Relaxed surfaces of ONd3N2 (P-3m1)

Miller indices refer to the conventional cell with roughly a = 3.6 Å, c = 8.9 Å. A slab's termination, or an adsorbate's site, needn't be the most stable one. Unless it was free, the lattice is the bulk crystal's, which may come from another functional.

A (01-12) slab (10 N, 15 Nd and 5 O atoms), relaxed in r2SCAN:
30
Lattice="3.6134 0 0 0 10.854 0 0 0 25.8401" pbc="T T F"
Nd 0 0.057 7.872
Nd 0 3.636 7.913
N 1.807 5.464 7.899
Nd 0 7.154 7.89
O 1.807 9.093 7.905
N 1.807 1.702 7.953
O 0 10.836 10.232
N 0 3.565 10.338
N 0 7.292 10.257
Nd 1.807 1.855 10.389
Nd 1.807 5.422 10.41
Nd 1.807 8.982 10.402
O 1.807 1.804 12.92
Nd 0 3.66 12.899
Nd 0 7.231 12.92
N 1.807 9.102 12.872
Nd 0 10.802 12.941
N 1.807 5.361 12.968
Nd 1.807 5.48 15.438
Nd 1.807 9.041 15.43
N 0 0.044 15.502
Nd 1.807 1.754 15.451
O 0 3.626 15.608
N 0 7.171 15.583
N 1.807 1.907 17.887
O 1.807 5.37 17.935
N 1.807 8.998 17.941
Nd 0 10.827 17.927
Nd 0 3.552 17.968
Nd 0 7.309 17.95

A (01-13) slab (20 N, 30 Nd and 10 O atoms), relaxed in r2SCAN:
60
Lattice="3.6134 0 0 0 25.8279 0 0 0 26.2642" pbc="T T F"
O 0 25.403 8.033
Nd 1.807 24.012 8.15
Nd 0 10.9 8.193
N 1.807 9.409 8.555
N 0 22.16 8.616
Nd 1.807 20.531 8.901
Nd 0 7.549 8.972
N 1.807 5.761 9.367
N 0 18.614 9.381
Nd 0 4.119 9.644
Nd 1.807 17.015 9.595
O 1.807 2.379 10.024
Nd 0 0.502 10.134
O 0 15.278 10.059
Nd 1.807 13.454 10.289
N 0 11.7 10.456
N 1.807 24.617 10.524
Nd 1.807 9.889 11.023
Nd 0 22.802 10.979
N 0 8.038 11.325
N 1.807 20.948 11.317
Nd 1.807 6.371 11.722
Nd 0 19.275 11.695
O 1.807 17.425 11.935
O 0 4.515 11.965
Nd 1.807 2.688 12.467
Nd 0 15.634 12.468
N 1.807 13.931 12.649
N 0 1.039 12.727
Nd 0 12.144 13.132
Nd 1.807 25.058 13.132
N 0 23.249 13.537
N 1.807 10.358 13.615
Nd 0 8.654 13.797
Nd 1.807 21.6 13.797
O 1.807 6.863 14.33
O 0 19.773 14.299
Nd 1.807 17.917 14.543
Nd 0 5.013 14.569
N 1.807 3.34 14.947
N 0 16.25 14.94
Nd 1.807 14.399 15.241
Nd 0 1.486 15.285
N 1.807 25.499 15.74
N 0 12.589 15.809
Nd 1.807 10.834 15.975
Nd 0 23.786 16.131
O 0 9.01 16.205
O 1.807 21.909 16.241
Nd 0 20.17 16.62
Nd 1.807 7.273 16.669
N 0 5.674 16.884
N 1.807 18.527 16.897
Nd 0 16.739 17.293
Nd 1.807 3.758 17.363
N 0 2.129 17.648
N 1.807 14.879 17.709
Nd 1.807 0.276 18.114
Nd 0 13.388 18.071
O 0 24.714 18.231

A (01-11) slab (20 N, 30 Nd and 10 O atoms), relaxed in r2SCAN:
60
Lattice="3.6134 0 0 0 18.8076 0 0 0 30.2747" pbc="T T F"
O 0 0.415 8.139
Nd 1.807 1.762 8.303
Nd 0 11.3 8.333
N 1.807 12.723 8.867
N 0 3.49 8.952
Nd 1.807 5.186 9.311
Nd 0 14.588 9.37
N 1.807 16.261 9.837
N 0 6.917 9.885
Nd 0 17.926 10.066
Nd 1.807 8.514 10.196
O 1.807 1.067 10.624
O 0 10.472 10.579
Nd 0 2.813 11.216
Nd 1.807 12.181 11.257
N 1.807 4.451 11.676
N 0 13.862 11.685
Nd 0 6.267 12.245
Nd 1.807 15.665 12.232
N 1.807 8.085 12.62
N 0 17.495 12.625
Nd 1.807 0.258 13.145
Nd 0 9.693 13.153
O 0 2.081 13.657
O 1.807 11.486 13.705
Nd 1.807 3.872 14.18
Nd 0 13.283 14.172
N 0 5.474 14.695
N 1.807 14.887 14.713
Nd 1.807 7.305 15.137
Nd 0 16.709 15.137
N 0 9.136 15.579
N 1.807 18.531 15.562
Nd 0 1.327 16.103
Nd 1.807 10.738 16.095
O 1.807 3.124 16.569
O 0 12.529 16.617
Nd 0 4.917 17.122
Nd 1.807 14.353 17.129
N 0 15.923 17.649
N 1.807 6.525 17.655
Nd 0 8.343 18.03
Nd 1.807 17.753 18.043
N 0 0.749 18.59
N 1.807 10.16 18.598
Nd 1.807 2.43 19.017
Nd 0 11.797 19.058
O 0 4.138 19.695
O 1.807 13.543 19.651
Nd 1.807 6.097 20.079
Nd 0 15.492 20.209
N 0 7.693 20.39
N 1.807 17.157 20.438
Nd 0 0.023 20.904
Nd 1.807 9.424 20.964
N 0 11.12 21.323
N 1.807 1.887 21.407
Nd 0 3.31 21.942
Nd 1.807 12.848 21.972
O 0 14.196 22.135
